Relaxed structures from a DFT study of a free-standing (110) film of 16 cation layers cut from monoclinic (P21/c) Hf0.5Zr0.5O2; Hf and Zr in alternate planes, bare

They can include metastable forms, forms that only their symmetry keeps from distorting, and reference structures, such as a clean host or a free molecule. Many lattices were held, and may come from another functional. Learned potentials proposed many of the starting structures, and made any amorphous part.

A film (16 Hf, 64 O and 16 Zr atoms), relaxed in r2SCAN+rVV10:
96
Lattice="5.2694 0 0 -0.8172 7.2492 0 0 0 41.5" pbc="T T F"
O 3.29 2.08 7.013
O 0.52 1.984 7.071
O 2.174 6.361 7.157
Zr 4.62 3.685 7.372
O -0.509 5.78 7.374
Hf 4.513 0.351 7.53
O 1.029 4.007 8.483
Zr 1.97 2.18 8.635
Hf 1.14 6.028 8.793
O 3.656 3.537 9.042
O 0.696 0.453 9.109
O 3.35 0.536 9.223
O 2.344 5.582 10.543
O -0.296 5.492 10.628
O 1.969 2.637 10.723
Zr 4.6 0.02 10.879
Hf 3.68 3.861 11.072
O 4.602 2.05 11.314
O 1.096 0.316 12.034
Zr 1.113 5.73 12.331
Hf 1.067 2.305 12.516
O 2.915 6.889 12.673
O 2.467 4.009 12.807
O -0.167 4.059 12.76
O 2.347 1.832 14.177
O 4.978 1.764 14.234
O 1.094 6.202 14.352
Zr 3.758 3.551 14.472
Hf 3.679 0.119 14.661
O 3.726 5.541 15.001
O 0.288 3.836 15.625
Zr 1.113 1.995 15.968
Hf 0.232 5.811 16.161
O 2.926 3.135 16.298
O 2.459 0.263 16.434
O 5.093 0.33 16.37
O 1.525 5.336 17.803
O 4.159 5.275 17.86
O 1.083 2.476 17.974
Zr 2.932 7.066 18.085
Hf 2.862 3.629 18.28
O 3.717 1.798 18.634
O 0.294 0.099 19.236
Zr 0.295 5.504 19.594
Hf 0.23 2.069 19.788
O 2.112 6.641 19.919
O 4.275 3.839 19.993
O 1.641 3.77 20.059
O 1.528 1.594 21.426
O 4.162 1.534 21.484
O 0.266 5.987 21.596
Zr 2.932 3.324 21.707
Hf 2.049 7.136 21.902
O 2.901 5.306 22.257
O 4.749 3.608 22.858
Zr 0.3 1.764 23.217
Hf -0.586 5.577 23.41
O 2.114 2.903 23.542
O 4.28 0.099 23.615
O 1.645 0.028 23.681
O 0.711 5.101 25.05
O 3.347 5.044 25.106
O 0.272 2.246 25.218
Zr 2.117 6.833 25.333
Hf 2.052 3.398 25.528
O 2.91 1.57 25.869
O 3.928 7.115 26.488
Zr -0.513 5.272 26.836
Hf 4.681 1.841 27.022
O 3.466 3.61 27.24
O 1.292 6.423 27.165
O 0.828 3.533 27.307
O 3.345 1.308 28.717
O 0.713 1.354 28.672
O -0.532 5.743 28.844
Zr 2.107 3.089 28.977
Hf 1.242 6.905 29.166
O 2.105 5.087 29.468
O 3.881 3.358 30.161
Zr 4.764 1.526 30.415
Hf 3.848 5.367 30.623
O 1.241 2.744 30.789
O 0.019 7.027 30.943
O 2.659 7.128 30.855
O -0.168 4.826 32.268
O 2.494 4.915 32.381
O 4.811 1.863 32.45
Zr 1.227 6.603 32.694
Hf 1.203 3.207 32.859
O 2.156 1.392 32.998
Zr 3.945 5.028 33.998
Hf 3.821 1.714 34.098
O 2.925 6.9 34.139
O 2.648 3.387 34.42
O 0.248 6.22 34.355
O -0.104 3.271 34.487
